Relaxed structures from a DFT study of these cases:
- solid Ag(C10H10F7O2)(PEt3) (C10H10F7O2 has SMILES CC(C)(C)C(=O)C=C([O-])C(F)(F)C(F)(F)C(F)(F)F); molecular crystal, 8 formula units per primitive cell
- gaseous Ag(C10H10F7O2)(PEt3) (C10H10F7O2 has SMILES CC(C)(C)C(=O)C=C([O-])C(F)(F)C(F)(F)C(F)(F)F); 8 formula units per primitive cell

They can include metastable forms, forms that only their symmetry keeps from distorting, and reference structures, such as a clean host or a free molecule. Many lattices were held, and may come from another functional.

The crystal (AgC16PH25O2F7), relaxed in rev-vdW-DF2 with the lattice free:
{"group": "Pbcn", "cell": {"a": 15.393, "b": 16.965, "c": 16.091}, "sites": [["Ag", "8d", 0.0256, 0.0887, 0.6438], ["C", "8d", 0.0094, 0.2791, 0.885], ["C", "8d", 0.0175, 0.3588, 0.5757], ["C", "8d", 0.0347, 0.4194, 0.6451], ["C", "8d", 0.0556, 0.3896, 0.981], ["C", "8d", 0.067, 0.1097, 0.0797], ["C", "8d", 0.0869, 0.2764, 0.8357], ["C", "8d", 0.1006, 0.3473, 0.5248], ["C", "8d", 0.1195, 0.2094, 0.7972], ["C", "8d", 0.1246, 0.3166, 0.2637], ["C", "8d", 0.1274, 0.1722, 0.0428], ["C", "8d", 0.1626, 0.0125, 0.4925], ["C", "8d", 0.187, 0.042, 0.2522], ["C", "8d", 0.1942, 0.0979, 0.4869], ["C", "8d", 0.2077, 0.2177, 0.7517], ["C", "8d", 0.2102, 0.0265, 0.1612], ["C", "8d", 0.2144, 0.3079, 0.3074], ["F", "8d", 0.0632, 0.334, 0.3214], ["F", "8d", 0.1015, 0.2486, 0.2254], ["F", "8d", 0.1254, 0.3754, 0.2069], ["F", "8d", 0.2048, 0.253, 0.3692], ["F", "8d", 0.2093, 0.1715, 0.6815], ["F", "8d", 0.224, 0.2942, 0.7264], ["F", "8d", 0.2319, 0.3794, 0.3434], ["H", "8d", 0.0099, 0.1013, 0.0391], ["H", "8d", 0.0251, 0.4349, 0.8212], ["H", "8d", 0.0359, 0.4464, 0.0084], ["H", "8d", 0.0413, 0.1282, 0.1408], ["H", "8d", 0.0613, 0.474, 0.618], ["H", "8d", 0.0691, 0.3488, 0.0326], ["H", "8d", 0.0822, 0.3965, 0.6902], ["H", "8d", 0.0913, 0.3028, 0.476], ["H", "8d", 0.0926, 0.2286, 0.0379], ["H", "8d", 0.1117, 0.0008, 0.4454], ["H", "8d", 0.1166, 0.3992, 0.9466], ["H", "8d", 0.1192, 0.4035, 0.4952], ["H", "8d", 0.1241, 0.3307, 0.8284], ["H", "8d", 0.1415, 0.1402, 0.4996], ["H", "8d", 0.1478, 0.0959, 0.2594], ["H", "8d", 0.1489, 0.1561, 0.9798], ["H", "8d", 0.1507, 0.008, 0.7785], ["H", "8d", 0.1545, 0.327, 0.5643], ["H", "8d", 0.1853, 0.1822, 0.0816], ["H", "8d", 0.2159, 0.0293, 0.9798], ["H", "8d", 0.2201, 0.1103, 0.4245], ["H", "8d", 0.2464, 0.11, 0.532], ["H", "8d", 0.2467, 0.05, 0.2893], ["H", "8d", 0.2492, 0.075, 0.1348], ["H", "8d", 0.2496, 0.0276, 0.656], ["O", "8d", 0.0383, 0.2202, 0.6012], ["O", "8d", 0.0908, 0.1388, 0.7947], ["P", "8d", 0.1146, 0.011, 0.0944]]}

A free molecule (1 Ag, 16 C, 7 F, 25 H, 2 O and 1 P atoms), relaxed in rev-vdW-DF2:
52
pbc="F F F"
H 2.116 -1.363 2.768
H 4.942 1.296 -0.085
H 3.324 2.054 -0.056
H 3.615 0.637 -1.084
H 3.619 0.219 3.247
H 3.274 1.799 2.501
H 4.911 1.1 2.396
H 4.044 -1.837 1.754
H 5.335 -0.951 0.906
H 3.989 -1.672 -0.018
H -4.598 0.207 -4.717
H -4.515 1.768 -3.882
H -3.201 1.268 -4.973
H -4.564 3.441 -0.382
H -3.734 1.991 0.235
H -4.856 1.861 -1.138
H 1.105 2.872 -3.498
H 0.906 1.968 -1.974
H 0.04 3.502 -2.227
H -2.643 -0.664 -3.395
H -3.939 -0.166 -2.318
H -3.273 3.25 -2.565
H -2.188 3.437 -1.176
H -0.42 0.908 -3.862
H -1.31 2.427 -4.101
F -1.965 -4.856 3.976
F -0.315 -6.159 3.357
F -0.048 -4.788 5.051
F -1.495 -2.16 3.758
F 0.637 -2.195 4.364
F 1.22 -4.12 2.599
F -0.795 -4.017 1.67
O -0.929 -1.068 1.45
O 1.277 0.42 0.094
C 1.426 -0.968 2.025
C 0.097 -1.361 2.146
C 1.959 -0.114 1.015
Ag -0.983 0.186 -0.312
C 3.859 1.095 -0.115
C 3.836 0.86 2.38
C 4.251 -1.154 0.918
C -3.915 0.909 -4.217
C -4.084 2.497 -0.678
C 0.381 2.58 -2.723
C -0.623 -4.925 3.834
C -0.219 -2.36 3.293
C -0.103 -3.845 2.838
C 3.477 0.173 1.048
C -3.209 0.217 -3.049
C -2.923 2.76 -1.64
C -0.789 1.812 -3.348
P -2.002 1.23 -2.089

A free molecule (1 Ag, 16 C, 7 F, 25 H, 2 O and 1 P atoms), relaxed in rev-vdW-DF2:
52
pbc="F F F"
H -1.579 0.002 3.393
H -4.134 -2.395 3.698
H -3.676 -0.704 3.401
H -2.578 -1.787 4.304
H -4.553 -2.734 1.254
H -3.255 -2.425 0.062
H -4.052 -1.061 0.894
H -1.707 -3.99 1.353
H -3.014 -4.292 2.537
H -1.416 -3.73 3.094
H 1.929 -2.968 -2.728
H 1.581 -2.398 -4.376
H 3.16 -3.118 -4.007
H -1.155 1.673 -4.409
H -0.193 2.376 -3.093
H -1.188 0.936 -2.788
H 2.989 1.158 -0.007
H 4.087 2.36 -0.725
H 4.322 0.637 -1.075
H 3.36 -0.59 -4.118
H 3.733 -1.202 -2.494
H 0.247 -0.411 -4.377
H 1.276 1.007 -4.675
H 3.188 1.846 -3.032
H 1.887 2.35 -1.93
F -0.321 2.79 0.22
F -0.264 4.851 0.953
F 1.541 3.609 1.067
F 1.651 1.992 3.392
F -0.292 1.644 4.397
F 0.08 4.153 3.465
F -1.629 3.054 2.57
O 0.958 0.513 1.31
O -0.887 -1.712 0.621
C -1.003 -0.242 2.506
C 0.099 0.579 2.235
C -1.427 -1.336 1.717
Ag 0.53 -0.712 -0.64
C -3.286 -1.732 3.463
C -3.689 -2.094 1.016
C -2.162 -3.639 2.289
C 2.365 -2.471 -3.608
C -0.541 1.428 -3.53
C 3.559 1.413 -0.913
C 0.195 3.594 1.182
C 0.31 1.803 3.163
C -0.26 3.144 2.604
C -2.644 -2.182 2.146
C 2.926 -1.096 -3.237
C 0.626 0.52 -3.925
C 2.63 1.558 -2.122
P 1.674 0.029 -2.493
